Relaxed surfaces of Ba2Gd3Bi3TeO13 (C2/m)

Miller indices refer to the conventional cell with roughly a = 28.0 Å, b = 5.7 Å, c = 11.7 Å, beta = 104.5°. A slab's termination, or an adsorbate's site, needn't be the most stable one. Unless it was free, the lattice is the bulk crystal's, which may come from another functional.

A (100) slab (4 Ba, 6 Bi, 6 Gd, 26 O and 2 Te atoms), relaxed in r2SCAN with the first 32 atoms held:
44
Lattice="5.6593 0 0 0 12.0676 0 0 0 30.2413" pbc="T T F"
O 1.391 8.314 11.973
O 4.268 8.314 11.973
O 1.545 0.238 12.205
O 4.114 0.238 12.205
Bi 2.83 6.556 12.322
Gd 2.83 10.262 12.323
Te 2.83 1.651 12.656
O 1.441 6.34 13.847
O 4.218 6.34 13.847
O 1.55 1.99 14.079
O 4.109 1.99 14.079
Gd 0 8.31 14.067
O 1.422 10.175 14.086
O 4.237 10.175 14.086
Ba 0 4.124 14.207
Gd 0 12.027 14.291
Gd 2.83 10.294 15.95
Ba 2.83 6.13 16.035
O 1.407 0.079 16.155
O 4.252 0.079 16.155
Gd 2.83 1.944 16.175
O 1.28 8.264 16.162
O 4.38 8.264 16.162
O 1.389 3.914 16.394
O 4.271 3.914 16.394
Te 0 8.603 17.586
Bi 0 3.698 17.919
Gd 0 12.06 17.919
O 1.285 10.016 18.036
O 4.375 10.016 18.036
O 1.439 1.939 18.269
O 4.221 1.939 18.269
Bi 2.824 10.512 8.552
O 2.812 0.392 8.902
O 1.352 10.166 10.008
O 4.308 10.169 9.996
Ba 0.003 0.374 10.143
Bi 5.659 8.464 10.359
Bi 2.832 1.789 19.882
Ba 2.824 9.879 20.097
O 1.479 0.088 20.232
O 4.182 0.083 20.245
O 0.024 9.86 21.341
Bi 0.007 11.808 21.69

A (201) slab (8 Ba, 12 Bi, 12 Gd, 52 O and 4 Te atoms), relaxed in r2SCAN with the first 48 atoms held:
88
Lattice="5.6593 0 0 2.8296 20.0311 0 0 0 35.0177" pbc="T T F"
Te 2.83 19.01 13.023
Gd 2.83 1.33 13.109
Gd 5.659 3.727 13.209
Te 2.83 6.078 13.295
O 4.114 19.664 14.354
O 7.204 19.664 14.354
O 1.55 5.287 14.525
O 4.109 5.287 14.525
O 1.407 2.466 14.586
O 4.252 2.466 14.586
Gd 5.659 1.134 15.746
Ba 5.659 18.12 15.771
Gd 2.83 3.744 15.944
Ba 5.659 6.674 16.152
Bi 2.83 9.718 16.6
Bi 2.83 15.186 16.64
Bi 5.659 12.496 16.663
O 1.439 2.232 17.392
O 4.221 2.232 17.392
O 4.232 19.562 17.381
O 7.086 19.562 17.381
O 1.389 4.951 17.517
O 4.271 4.951 17.517
O 1.441 8.469 17.501
O 4.218 8.469 17.501
O 4.113 16.726 17.509
O 7.205 16.726 17.509
O 4.268 11.188 17.625
O 7.05 11.188 17.625
O 4.232 13.889 17.637
O 7.086 13.889 17.637
Bi 2.83 0.924 18.355
Bi 5.659 3.702 18.418
Bi 2.83 18.265 18.378
Ba 2.83 6.746 18.865
Gd 5.659 9.676 19.073
Ba 5.659 15.332 19.247
Gd 2.83 12.286 19.272
O 4.237 10.954 20.431
O 7.082 10.954 20.431
O 1.28 8.133 20.492
O 4.38 8.133 20.492
O 4.114 13.787 20.664
O 7.204 13.787 20.664
Te 5.659 7.342 21.723
Gd 2.83 9.693 21.809
Gd 5.659 12.09 21.909
Te 2.83 14.441 21.995
Bi 3.249 1.144 7.697
Bi 5.385 4.33 7.843
O 6.445 6.269 7.996
Bi 2.718 7.065 8.015
O 7.308 19.911 8.727
O 4.027 2.698 8.826
O 3.859 5.437 8.863
O 1.743 0.695 8.993
O 0.801 3.738 9.443
O 2.497 7.867 9.818
Ba 5.641 18.726 10.103
Gd 5.687 1.488 10.352
Ba 5.68 6.869 10.483
Gd 2.826 3.903 10.604
O 4.249 2.574 11.741
O 1.45 2.537 11.784
O 4.089 19.789 11.762
O 7.187 19.773 11.773
O 1.53 5.402 11.967
O 4.111 5.375 11.971
O 4.378 8.046 23.046
O 1.3 8.02 23.05
O 7.039 10.884 23.233
O 4.133 13.68 23.245
O 4.239 10.848 23.277
O 7.23 13.662 23.256
Gd 5.664 9.519 24.414
Ba 2.808 6.552 24.534
Gd 2.802 11.934 24.667
Ba 5.678 14.727 24.915
O 5.991 5.556 25.197
O 2.028 9.686 25.576
O 6.746 12.727 26.025
O 4.63 7.985 26.153
O 4.462 10.723 26.192
O 4.011 13.541 26.291
Bi 5.771 6.356 27.001
O 2.043 7.153 27.019
Bi 3.104 9.092 27.175
Bi 5.239 12.278 27.321
